Relaxed crystal structures

Li2CaO2 (P63/mmc), relaxed in r2SCAN:
{"group": "P6_3/mmc", "cell": {"a": 3.27, "c": 11.184}, "sites": [["Ca", "2b", 0, 0, 0.25], ["O", "4f", "1/3", "2/3", 0.1193], ["Li", "4f", "1/3", "2/3", 0.5573]]}
